Relaxed structures from a DFT study of these cases:
- the reaction Al* + CH3SH(g) → Al(SCH3)* + H* (on O) at a top Al atom (originally bonded to 3 O) on bare α-Al2O3(0001)
- a top Al atom (originally bonded to 3 O) carrying 1 SCH3 (the surface has 1 H on its O atoms) on bare α-Al2O3(0001)

They can include metastable forms and reference structures, such as a clean host or a free molecule. Learned potentials proposed many of the starting structures, and made any amorphous part.

A slab (Al56CH4O84S), relaxed in r2SCAN+rVV10 with the first 35 atoms held:
146
Lattice="12.5758 0 0 -6.2879 10.891 0 0 0 27.5" pbc="T T F"
Al 0.001 0 6
Al 8.085 1.556 6
Al 3.594 3.112 6
Al -0.897 4.668 6
Al 7.187 6.224 6
Al 2.696 7.78 6
Al -1.796 9.335 6
O 11.002 0.59 6.137
O 1.299 1.069 6.137
O 3.871 1.453 6.137
O 6.511 2.146 6.137
O 9.383 2.625 6.137
O -0.621 3.009 6.137
O 2.019 3.702 6.137
O 4.892 4.181 6.137
O 7.464 4.565 6.137
O -2.472 5.258 6.137
O 0.401 5.737 6.137
O 2.972 6.121 6.137
O 5.612 6.814 6.137
O -4.091 7.293 6.137
O -1.519 7.677 6.137
O 1.121 8.369 6.137
O 3.994 8.848 6.137
O 6.565 9.233 6.137
O -3.37 9.925 6.137
O -0.498 10.404 6.137
O 2.074 10.789 6.137
Al 5.391 1.038 7.002
Al 0.899 2.594 7.002
Al 8.984 4.149 7.002
Al 4.492 5.705 7.002
Al 0.001 7.261 7.002
Al -4.491 8.817 7.002
Al 3.594 10.373 7.002
Al 2.693 0.517 7.284
Al 10.782 2.077 7.284
Al 6.292 3.633 7.281
Al 1.796 5.188 7.283
Al -2.695 6.74 7.285
Al 5.391 8.299 7.283
Al 0.9 9.851 7.284
O 4.281 0.061 8.287
O 6.792 0.565 8.285
O 9.599 0.933 8.28
O -0.21 1.615 8.281
O 2.307 2.112 8.287
O 5.101 2.488 8.287
O 7.867 3.169 8.28
O 10.384 3.666 8.282
O 0.614 4.043 8.28
O 3.374 4.733 8.277
O 5.888 5.229 8.275
O 8.694 5.598 8.277
O -1.106 6.291 8.274
O 1.403 6.79 8.279
O 4.201 7.16 8.281
O 6.969 7.84 8.279
O -3.091 8.338 8.278
O -0.288 8.723 8.289
O 2.481 9.4 8.281
O 4.996 9.896 8.282
O -4.778 10.267 8.281
Al 8.1 1.558 9.161
Al 3.586 3.122 9.174
Al -0.897 4.672 9.173
Al 7.186 6.22 9.172
Al 2.691 7.785 9.178
Al -1.807 9.327 9.181
Al -6.285 10.888 9.179
Al 5.393 1.036 9.555
Al 0.895 2.59 9.589
Al 8.996 4.154 9.615
Al 4.484 5.722 9.576
Al 0.002 7.26 9.589
Al -4.494 8.806 9.588
Al 3.603 10.37 9.588
O -2.271 5.157 10.442
O 8.374 0.102 10.47
O 11.175 0.48 10.486
O 1.117 0.97 10.483
O 3.911 1.645 10.511
O 6.683 2.042 10.495
O 9.173 2.522 10.489
O -0.609 3.21 10.474
O 2.201 3.579 10.479
O 4.693 4.09 10.452
O 7.457 4.761 10.451
O 0.226 5.642 10.474
O 2.98 6.328 10.477
O 5.784 6.691 10.478
O 8.299 7.184 10.468
O -1.506 7.89 10.478
O 1.297 8.262 10.479
O 3.812 8.751 10.48
O 6.573 9.434 10.477
O -3.197 9.803 10.471
O -0.677 10.347 10.515
Al 6.26 3.669 11.369
Al 2.681 0.497 11.488
Al 10.774 2.098 11.495
Al 1.793 5.186 11.476
Al -2.701 6.707 11.477
Al 5.4 8.284 11.476
Al 0.911 9.847 11.488
Al 8.123 1.539 11.727
Al 3.596 3.111 11.77
Al -0.914 4.659 11.751
Al 7.22 6.193 11.763
Al 2.7 7.775 11.76
Al -1.809 9.306 11.769
Al 6.281 10.888 11.761
Al 5.375 1.007 12.513
O 6.982 0.477 12.616
O 9.608 1.133 12.633
O -0.398 1.523 12.634
O 2.478 2 12.627
O 5.169 2.697 12.589
O -2.047 3.568 12.588
O 0.623 4.247 12.613
O 3.208 4.636 12.622
O 6.072 5.085 12.602
O 8.727 5.755 12.581
O -1.293 6.185 12.623
O 1.577 6.67 12.626
O 4.22 7.357 12.625
O 6.792 7.721 12.622
O -2.927 8.204 12.623
O -0.272 8.913 12.623
O 2.303 9.303 12.627
O 5.173 9.771 12.629
O -4.778 10.456 12.625
O -2.217 10.834 12.62
O 7.748 3.121 12.691
Al 0.901 2.592 12.781
Al 4.507 5.704 12.781
Al 0.001 7.253 12.795
Al -4.496 8.798 12.8
Al 3.604 10.366 12.788
Al 9.128 4.253 13.33
H 7.188 2.986 13.473
H 10.526 2.316 15.038
S 8.933 4.112 15.519
H 8.999 1.676 15.679
C 9.733 2.478 15.766
H 10.152 2.466 16.77

A slab (Al56CH4O84S), relaxed in r2SCAN+rVV10 with the first 35 atoms held:
146
Lattice="12.5758 0 0 -6.2879 10.891 0 0 0 27.5" pbc="T T F"
Al 0.001 0 6
Al 8.085 1.556 6
Al 3.594 3.112 6
Al -0.897 4.668 6
Al 7.187 6.224 6
Al 2.696 7.78 6
Al -1.796 9.335 6
O 11.002 0.59 6.137
O 1.299 1.069 6.137
O 3.871 1.453 6.137
O 6.511 2.146 6.137
O 9.383 2.625 6.137
O -0.621 3.009 6.137
O 2.019 3.702 6.137
O 4.892 4.181 6.137
O 7.464 4.565 6.137
O -2.472 5.258 6.137
O 0.401 5.737 6.137
O 2.972 6.121 6.137
O 5.612 6.814 6.137
O -4.091 7.293 6.137
O -1.519 7.677 6.137
O 1.121 8.369 6.137
O 3.994 8.848 6.137
O 6.565 9.233 6.137
O -3.37 9.925 6.137
O -0.498 10.404 6.137
O 2.074 10.789 6.137
Al 5.391 1.038 7.002
Al 0.899 2.594 7.002
Al 8.984 4.149 7.002
Al 4.492 5.705 7.002
Al 0.001 7.261 7.002
Al -4.491 8.817 7.002
Al 3.594 10.373 7.002
Al 2.695 0.523 7.284
Al 10.776 2.07 7.283
Al 6.292 3.63 7.289
Al 1.803 5.182 7.282
Al -2.703 6.742 7.28
Al 5.392 8.297 7.285
Al 0.904 9.86 7.286
O 4.273 0.073 8.276
O 6.791 0.558 8.28
O 9.591 0.918 8.274
O -0.211 1.624 8.281
O 2.299 2.129 8.283
O 5.103 2.491 8.283
O 7.869 3.17 8.277
O 10.378 3.663 8.268
O 0.608 4.072 8.298
O 3.377 4.731 8.281
O 5.889 5.23 8.273
O 8.702 5.603 8.274
O -1.1 6.28 8.279
O 1.401 6.785 8.293
O 4.209 7.155 8.277
O 6.978 7.844 8.272
O -3.065 8.342 8.294
O -0.297 8.709 8.288
O 2.467 9.377 8.299
O 4.992 9.892 8.282
O -4.773 10.27 8.283
Al 12.572 0.004 9.178
Al 8.09 1.553 9.185
Al 3.6 3.12 9.184
Al -0.937 4.643 9.154
Al 7.184 6.218 9.17
Al 2.725 7.759 9.196
Al -1.796 9.379 9.184
Al -0.001 7.259 9.487
Al 5.4 1.055 9.597
Al 0.913 2.599 9.593
Al 8.967 4.138 9.625
Al 4.506 5.696 9.599
Al -4.492 8.823 9.581
Al 3.588 10.371 9.597
O 9.206 2.5 10.442
O 7.451 4.786 10.441
O -2.262 5.16 10.438
O 8.301 7.203 10.443
O 8.368 0.096 10.484
O 11.179 0.479 10.477
O 1.123 0.974 10.477
O 3.878 1.662 10.479
O 6.692 2.037 10.481
O -0.6 3.239 10.454
O 2.194 3.606 10.492
O 4.714 4.081 10.485
O 2.995 6.328 10.477
O 5.793 6.706 10.474
O 1.219 8.212 10.548
O 3.796 8.74 10.484
O 6.578 9.441 10.471
O -3.174 9.793 10.482
O -0.689 10.311 10.467
O 0.198 5.761 10.617
O -1.437 7.808 10.561
Al -2.771 6.715 11.411
Al 2.705 0.522 11.482
Al 10.753 2.084 11.487
Al 6.334 3.633 11.503
Al 1.835 5.183 11.543
Al 5.413 8.286 11.477
Al 0.903 9.897 11.52
Al -0.922 4.593 11.745
Al 0.006 0.001 11.754
Al 8.103 1.604 11.78
Al 3.617 3.11 11.763
Al 7.208 6.189 11.762
Al 2.738 7.77 11.81
Al -1.785 9.346 11.8
Al 0.078 7.295 12.069
O 8.746 5.759 12.542
O 6.977 0.476 12.64
O 9.614 1.137 12.634
O -0.393 1.529 12.618
O 2.483 2.005 12.628
O 5.129 2.697 12.634
O 7.738 3.13 12.601
O 10.504 3.563 12.564
O 0.609 4.235 12.626
O 6.08 5.113 12.637
O 1.588 6.67 12.612
O 4.253 7.352 12.646
O 6.813 7.734 12.61
O -2.913 8.2 12.608
O -0.258 8.905 12.589
O 2.318 9.312 12.621
O 5.18 9.777 12.619
O -4.756 10.463 12.616
O -2.185 10.872 12.64
O 3.22 4.625 12.655
O -1.257 6.205 12.659
Al 5.403 1.047 12.833
Al 0.909 2.585 12.81
Al 4.515 5.695 12.838
Al -4.479 8.806 12.804
Al 3.611 10.376 12.798
Al 8.994 4.164 13.249
H -1.598 6.164 13.571
H 10.889 2.71 14.983
S 9.408 4.603 15.389
C 10.392 3.133 15.857
H 9.752 2.376 16.308
H -1.437 3.44 16.587

A slab (Al56CH4O84S), relaxed in r2SCAN+rVV10 with the first 35 atoms held:
146
Lattice="12.5758 0 0 -6.2879 10.891 0 0 0 27.5" pbc="T T F"
Al 0.001 0 6
Al 8.085 1.556 6
Al 3.594 3.112 6
Al -0.897 4.668 6
Al 7.187 6.224 6
Al 2.696 7.78 6
Al -1.796 9.335 6
O 11.002 0.59 6.137
O 1.299 1.069 6.137
O 3.871 1.453 6.137
O 6.511 2.146 6.137
O 9.383 2.625 6.137
O -0.621 3.009 6.137
O 2.019 3.702 6.137
O 4.892 4.181 6.137
O 7.464 4.565 6.137
O -2.472 5.258 6.137
O 0.401 5.737 6.137
O 2.972 6.121 6.137
O 5.612 6.814 6.137
O -4.091 7.293 6.137
O -1.519 7.677 6.137
O 1.121 8.369 6.137
O 3.994 8.848 6.137
O 6.565 9.233 6.137
O -3.37 9.925 6.137
O -0.498 10.404 6.137
O 2.074 10.789 6.137
Al 5.391 1.038 7.002
Al 0.899 2.594 7.002
Al 8.984 4.149 7.002
Al 4.492 5.705 7.002
Al 0.001 7.261 7.002
Al -4.491 8.817 7.002
Al 3.594 10.373 7.002
Al 2.694 0.517 7.284
Al 10.782 2.077 7.285
Al 6.291 3.633 7.281
Al 1.796 5.188 7.283
Al -2.694 6.74 7.285
Al 5.391 8.299 7.283
Al 0.9 9.852 7.284
O 4.28 0.062 8.286
O 6.792 0.565 8.286
O 9.598 0.933 8.28
O -0.211 1.615 8.281
O 2.305 2.112 8.285
O 5.101 2.488 8.288
O 7.868 3.17 8.279
O 10.384 3.666 8.282
O 0.614 4.044 8.28
O 3.375 4.732 8.278
O 5.888 5.229 8.275
O 8.695 5.599 8.277
O -1.106 6.29 8.273
O 1.404 6.789 8.28
O 4.202 7.159 8.281
O 6.969 7.84 8.279
O -3.09 8.339 8.279
O -0.287 8.721 8.287
O 2.481 9.4 8.281
O 4.996 9.896 8.283
O -4.778 10.267 8.281
Al 8.098 1.559 9.16
Al 3.585 3.118 9.173
Al -0.897 4.671 9.173
Al 7.186 6.221 9.17
Al 2.693 7.785 9.178
Al -1.802 9.33 9.179
Al -6.286 10.889 9.179
Al 5.392 1.036 9.566
Al 0.894 2.59 9.59
Al 8.997 4.153 9.615
Al 4.484 5.72 9.574
Al 0.002 7.259 9.587
Al -4.494 8.808 9.585
Al 3.602 10.37 9.589
O 7.457 4.761 10.45
O -2.27 5.158 10.44
O 8.372 0.102 10.471
O 11.174 0.48 10.485
O 1.117 0.969 10.48
O 3.902 1.65 10.504
O 6.687 2.044 10.493
O 9.174 2.522 10.489
O -0.611 3.211 10.473
O 2.201 3.581 10.477
O 4.695 4.09 10.457
O 0.226 5.643 10.476
O 2.982 6.327 10.478
O 5.783 6.689 10.48
O 8.298 7.187 10.467
O -1.506 7.887 10.478
O 1.297 8.26 10.479
O 3.811 8.75 10.479
O 6.574 9.433 10.478
O -3.197 9.804 10.473
O -0.678 10.335 10.504
Al 6.263 3.666 11.369
Al 2.682 0.502 11.482
Al 10.774 2.098 11.498
Al 1.793 5.184 11.476
Al -2.698 6.709 11.472
Al 5.399 8.286 11.476
Al 0.908 9.848 11.483
Al 8.121 1.539 11.726
Al 12.569 -0.001 11.759
Al 3.595 3.108 11.766
Al -0.914 4.658 11.751
Al 7.221 6.193 11.758
Al 2.7 7.777 11.76
Al -1.806 9.31 11.763
O 6.98 0.478 12.619
Al 5.374 1.01 12.598
O 9.606 1.134 12.634
O -0.397 1.523 12.63
O 2.476 2 12.629
O 5.166 2.696 12.597
O -2.048 3.569 12.588
O 0.623 4.247 12.613
O 3.208 4.633 12.621
O 6.076 5.085 12.607
O 8.731 5.756 12.569
O -1.293 6.186 12.625
O 1.579 6.67 12.625
O 4.22 7.358 12.626
O 6.793 7.72 12.623
O -2.924 8.206 12.624
O -0.272 8.916 12.622
O 2.302 9.306 12.625
O 5.173 9.772 12.628
O -4.776 10.458 12.623
O -2.216 10.835 12.623
O 7.751 3.121 12.694
Al 0.899 2.592 12.796
Al 4.506 5.702 12.761
Al 0.003 7.254 12.783
Al -4.495 8.8 12.786
Al 3.604 10.368 12.795
Al 9.129 4.256 13.324
H 7.201 2.992 13.483
H 7.355 6.118 15.061
S 8.841 4.222 15.514
H -3.594 6.653 15.531
C 8.195 5.925 15.727
H 7.866 6.021 16.76

A slab (Al56CH4O84S), relaxed in r2SCAN+rVV10 with the first 35 atoms held:
146
Lattice="12.5758 0 0 -6.2879 10.891 0 0 0 27.5" pbc="T T F"
Al 0.001 0 6
Al 8.085 1.556 6
Al 3.594 3.112 6
Al -0.897 4.668 6
Al 7.187 6.224 6
Al 2.696 7.78 6
Al -1.796 9.335 6
O 11.002 0.59 6.137
O 1.299 1.069 6.137
O 3.871 1.453 6.137
O 6.511 2.146 6.137
O 9.383 2.625 6.137
O -0.621 3.009 6.137
O 2.019 3.702 6.137
O 4.892 4.181 6.137
O 7.464 4.565 6.137
O -2.472 5.258 6.137
O 0.401 5.737 6.137
O 2.972 6.121 6.137
O 5.612 6.814 6.137
O -4.091 7.293 6.137
O -1.519 7.677 6.137
O 1.121 8.369 6.137
O 3.994 8.848 6.137
O 6.565 9.233 6.137
O -3.37 9.925 6.137
O -0.498 10.404 6.137
O 2.074 10.789 6.137
Al 5.391 1.038 7.002
Al 0.899 2.594 7.002
Al 8.984 4.149 7.002
Al 4.492 5.705 7.002
Al 0.001 7.261 7.002
Al -4.491 8.817 7.002
Al 3.594 10.373 7.002
Al 2.695 0.523 7.284
Al 10.776 2.07 7.283
Al 6.292 3.63 7.289
Al 1.803 5.182 7.282
Al -2.703 6.742 7.279
Al 5.392 8.298 7.285
Al 0.905 9.861 7.286
O 4.272 0.073 8.277
O 6.79 0.558 8.279
O 9.592 0.918 8.274
O -0.211 1.625 8.28
O 2.299 2.129 8.283
O 5.102 2.491 8.282
O 7.869 3.171 8.277
O 10.378 3.663 8.268
O 0.608 4.072 8.298
O 3.377 4.732 8.281
O 5.889 5.23 8.273
O 8.702 5.604 8.275
O -1.1 6.28 8.279
O 1.402 6.786 8.294
O 4.21 7.155 8.277
O 6.979 7.844 8.274
O -3.065 8.341 8.295
O -0.297 8.709 8.288
O 2.467 9.376 8.299
O 4.993 9.892 8.283
O -4.773 10.27 8.283
Al -0.004 0.005 9.178
Al 8.089 1.552 9.184
Al 3.599 3.121 9.184
Al -0.937 4.642 9.154
Al 7.184 6.218 9.172
Al 2.726 7.76 9.196
Al -1.795 9.379 9.185
Al -0.001 7.26 9.485
Al 5.399 1.054 9.597
Al 0.914 2.599 9.595
Al 8.968 4.137 9.625
Al 4.508 5.697 9.597
Al -4.492 8.823 9.581
Al 3.589 10.372 9.599
O 9.208 2.501 10.442
O 7.452 4.787 10.44
O -2.26 5.16 10.439
O 8.302 7.203 10.446
O 8.365 0.097 10.481
O 11.182 0.48 10.475
O 1.124 0.973 10.475
O 3.877 1.663 10.48
O 6.691 2.037 10.478
O -0.601 3.241 10.455
O 2.196 3.607 10.49
O 4.715 4.082 10.487
O 2.997 6.328 10.478
O 5.794 6.705 10.476
O 1.219 8.213 10.549
O 3.797 8.74 10.483
O 6.579 9.44 10.474
O -3.175 9.792 10.485
O -0.69 10.312 10.466
O 0.199 5.764 10.619
O -1.437 7.81 10.559
Al -2.769 6.712 11.411
Al 2.703 0.525 11.482
Al 10.755 2.085 11.491
Al 6.331 3.632 11.499
Al 1.836 5.184 11.543
Al 5.414 8.286 11.478
Al 0.905 9.899 11.521
Al -0.919 4.594 11.747
Al 0.005 0.003 11.753
Al 8.102 1.603 11.777
Al 3.614 3.11 11.765
Al 7.213 6.185 11.764
Al 2.741 7.774 11.811
Al -1.784 9.346 11.801
Al 0.084 7.299 12.062
O 8.752 5.748 12.545
O 6.976 0.476 12.639
O 9.613 1.137 12.627
O -0.392 1.529 12.614
O 2.478 2.007 12.629
O 5.127 2.698 12.636
O 7.731 3.128 12.592
O 10.513 3.567 12.576
O 0.612 4.237 12.625
O 6.082 5.113 12.64
O 1.591 6.672 12.612
O 4.255 7.354 12.647
O 6.816 7.73 12.614
O -2.911 8.197 12.611
O -0.256 8.906 12.588
O 2.322 9.317 12.621
O 5.181 9.778 12.62
O -4.756 10.466 12.616
O -2.184 10.873 12.641
O 3.22 4.626 12.655
O -1.253 6.211 12.656
Al 5.404 1.049 12.836
Al 0.905 2.587 12.826
Al 4.515 5.696 12.827
Al -4.477 8.809 12.788
Al 3.613 10.381 12.816
Al 8.995 4.142 13.252
H -1.598 6.201 13.564
H 7.599 6.133 15.099
S 9.307 4.414 15.431
H 6.914 4.657 15.81
C 7.771 5.331 15.819
H 7.873 5.76 16.814
